Relaxed point defects in AlS (R3m)

Each is one defect in a periodic cell, named by the atoms that it adds and removes. Nearby atoms may have rearranged, and its site needn't be the most stable one. Unless it was free, the lattice is the bulk crystal's, which may come from another functional.

One interstitial Cu atom (Al24CuS24, atomic moments summing to 0.3 μB), relaxed in r2SCAN+rVV10:
49
Lattice="10.6898 0 0 1.7816 7.2004 7.939 5.3449 -5.1431 7.939" pbc="T T T"
Al 7.153 0.035 2.444
Al 10.672 0.021 2.445
Al 3.557 0.003 2.466
S 5.352 -1.011 3.502
S 8.911 -1.016 3.515
S 12.465 -1.015 3.517
S 3.564 2.07 3.51
S 7.095 2.069 3.543
S 10.723 2.064 3.529
S 3.552 -0.048 6.509
S 5.372 -3.079 6.739
S 12.441 -3.079 6.724
S 8.905 3.105 6.742
S 8.906 -3.082 6.752
S 7.131 0.014 6.792
S 10.681 0.013 6.81
S 5.344 3.086 6.802
S 12.469 3.083 6.809
Al 5.274 0.979 7.696
Al 12.542 0.982 7.704
Al 7.132 -2.061 7.813
Al 10.682 -2.074 7.811
Al 14.252 -2.136 7.768
Al 8.901 1.08 7.82
Al 3.565 4.148 7.821
Al 7.141 4.143 7.813
Al 10.666 4.133 7.817
Cu 14.277 -0.072 9.112
Al 7.132 -2.06 10.386
Al 10.684 -2.069 10.387
Al 14.253 -2.149 10.431
Al 8.901 1.084 10.396
Al 7.144 4.143 10.4
Al 10.664 4.137 10.402
Al 14.256 4.149 10.391
Al 5.278 0.987 10.512
Al 12.539 0.986 10.505
S 7.13 0.013 11.414
S 10.682 0.012 11.399
S 5.347 3.088 11.412
S 12.469 3.084 11.403
S 8.905 3.108 11.477
S 14.246 -0.048 11.687
S 8.899 1.038 14.688
S 12.468 1.046 14.707
S 16.037 1.038 14.704
Al 10.677 2.058 15.745
Al 7.11 2.079 15.766
Al 14.274 2.089 15.763

One interstitial Cu atom (Al48CuS48, charge +1), relaxed in r2SCAN+rVV10:
97
Lattice="-3.5633 10.2863 7.939 10.6898 2.0573 -7.939 -5.3449 11.3149 -7.939" pbc="T T T"
Al 5.348 13.376 -13.42
S 3.564 12.347 -12.381
S 3.561 10.283 -9.409
S 5.348 7.193 -9.087
S -0.004 10.286 -9.085
S 7.133 10.286 -9.09
S -1.786 13.375 -9.132
S 1.78 13.376 -9.089
S 5.351 13.378 -9.089
S 0.004 16.457 -9.125
S 3.565 16.461 -9.131
S 1.782 19.543 -9.123
Al 3.565 8.29 -8.197
Al 1.836 11.285 -8.198
Al 5.292 11.283 -8.207
Al 8.911 5.141 -8.073
Al 7.151 8.215 -8.059
Al -1.808 11.334 -8.066
Al -0.029 14.412 -8.067
Al 3.564 14.427 -8.059
Al 1.782 17.488 -8.075
Cu 3.577 10.294 -6.771
Al 7.125 2.058 -5.48
Al 1.786 5.109 -5.483
Al 5.342 5.109 -5.483
Al 8.91 5.141 -5.478
Al -3.562 8.23 -5.484
Al -0.023 8.215 -5.49
Al 7.149 8.215 -5.491
Al -1.81 11.336 -5.483
Al -3.568 14.404 -5.478
Al -0.031 14.413 -5.484
Al 3.562 14.425 -5.491
Al -1.784 17.48 -5.481
Al 1.781 17.483 -5.485
Al -0.002 20.573 -5.485
Al 1.835 11.287 -5.35
Al 3.564 8.288 -5.35
Al 5.295 11.284 -5.341
S 1.78 7.192 -4.463
S 5.346 7.192 -4.462
S -0.006 10.288 -4.464
S 7.134 10.286 -4.459
S 1.776 13.378 -4.459
S 5.35 13.378 -4.461
S 3.563 4.107 -4.416
S 7.128 4.115 -4.427
S -1.786 7.199 -4.418
S -3.564 10.283 -4.426
S -5.346 13.372 -4.429
S -1.788 13.376 -4.417
S -3.564 16.458 -4.428
S 0.003 16.459 -4.427
S 3.561 16.46 -4.419
S -1.786 19.539 -4.443
S 1.784 19.541 -4.444
S 3.56 10.285 -4.142
S 0 2.056 -1.182
S -1.778 5.14 -1.192
S 1.781 5.142 -1.183
S 0 8.226 -1.185
S 3.565 8.219 -1.168
S -1.775 11.316 -1.193
S 1.78 11.315 -1.17
S 5.352 11.316 -1.168
S -3.566 14.402 -1.19
S 0.001 14.392 -1.195
S 3.566 14.399 -1.188
S -5.347 17.483 -1.192
S -7.124 20.569 -1.185
S -1.782 17.479 -1.148
Al 1.778 3.087 -0.133
Al 0.002 6.168 -0.133
Al 3.563 6.161 -0.129
Al -1.756 9.274 -0.127
Al 1.782 9.253 -0.129
Al 5.348 9.254 -0.13
Al 0.002 12.342 -0.128
Al 3.566 12.344 -0.129
Al -3.533 12.355 -0.129
Al -5.347 15.43 -0.133
Al -1.777 15.396 -0.129
Al 1.78 15.394 -0.128
Al -7.128 18.513 -0.135
Al -3.586 18.499 -0.12
Al 0.002 6.169 2.461
Al -1.757 9.275 2.455
Al 1.779 9.258 2.458
Al 0.008 12.338 2.467
Al -3.532 12.354 2.456
Al -5.349 15.43 2.463
S -1.78 5.141 3.517
S -0.001 8.226 3.51
S -1.776 11.316 3.521
S 1.786 11.311 3.512
S -3.568 14.402 3.516
Al -3.556 10.289 7.81

One interstitial Cu atom (Al48CuS48, charge -1), relaxed in r2SCAN+rVV10:
97
Lattice="-3.5633 10.2863 7.939 10.6898 2.0573 -7.939 -5.3449 11.3149 -7.939" pbc="T T T"
Al 5.341 13.37 -13.414
S 3.558 12.341 -12.368
S 5.371 7.182 -9.191
S 1.775 13.396 -9.195
S -0.031 10.302 -9.138
S 3.597 10.301 -9.145
S 7.135 10.28 -9.102
S -1.783 13.382 -9.102
S 5.339 13.378 -9.108
S -0.001 16.453 -9.103
S 3.571 16.453 -9.089
S 1.783 19.545 -9.103
Al 8.906 5.141 -8.066
Al 3.587 8.215 -8.086
Al 7.099 8.21 -8.074
Al -1.782 11.314 -8.063
Al 1.789 11.338 -8.082
Al 5.344 11.317 -8.064
Al 0.029 14.381 -8.068
Al 3.529 14.374 -8.069
Al 1.787 17.482 -8.063
Cu 1.779 9.25 -6.774
Al 7.125 2.054 -5.478
Al 1.779 5.137 -5.479
Al 8.906 5.143 -5.481
Al 5.345 5.173 -5.477
Al -3.534 8.21 -5.469
Al -0.025 8.208 -5.459
Al 3.586 8.215 -5.46
Al 7.098 8.21 -5.477
Al -1.786 11.315 -5.476
Al 1.788 11.338 -5.46
Al 5.346 11.316 -5.479
Al -3.564 14.402 -5.476
Al 0.029 14.381 -5.471
Al 3.529 14.372 -5.477
Al -1.781 17.485 -5.476
Al 1.786 17.481 -5.48
Al 0 20.571 -5.475
S 3.573 16.451 -4.461
S 3.575 4.106 -4.44
S 7.124 4.113 -4.442
S 1.784 7.16 -4.403
S 5.372 7.182 -4.357
S -3.577 10.28 -4.436
S -0.032 10.303 -4.405
S 3.598 10.301 -4.399
S 7.137 10.277 -4.44
S -5.347 13.372 -4.429
S -1.784 13.384 -4.436
S 5.339 13.377 -4.435
S -3.566 16.461 -4.431
S -0.003 16.454 -4.44
S -1.781 19.541 -4.426
S 1.781 19.544 -4.439
S -1.81 7.189 -4.343
S 1.775 13.398 -4.347
S -5.372 17.478 -1.257
S 0.001 2.054 -1.174
S -1.78 5.142 -1.167
S 1.781 5.143 -1.176
S 0.005 8.23 -1.176
S 3.565 8.226 -1.173
S -1.788 11.316 -1.169
S 1.781 11.307 -1.176
S 5.342 11.311 -1.174
S -3.573 14.4 -1.168
S 0.007 14.392 -1.162
S 3.563 14.395 -1.167
S -1.779 17.447 -1.204
S -7.137 20.566 -1.162
Al 1.781 3.087 -0.125
Al 0.001 6.172 -0.129
Al 3.564 6.168 -0.126
Al -1.78 9.255 -0.128
Al 1.786 9.253 -0.125
Al 5.346 9.255 -0.125
Al -3.575 12.348 -0.124
Al 0.001 12.34 -0.127
Al 3.562 12.339 -0.127
Al -1.785 15.425 -0.123
Al -5.339 15.472 -0.129
Al 1.781 15.458 -0.135
Al -7.097 18.497 -0.128
Al -3.586 18.494 -0.143
Al 0 6.172 2.459
Al -1.78 9.254 2.459
Al 1.786 9.253 2.463
Al -3.575 12.347 2.462
Al 0.002 12.34 2.46
Al -5.338 15.472 2.463
S -1.783 5.144 3.496
S 0.002 8.229 3.508
S -1.786 11.314 3.504
S 1.781 11.309 3.508
S -3.573 14.4 3.504
Al -3.567 10.283 7.815
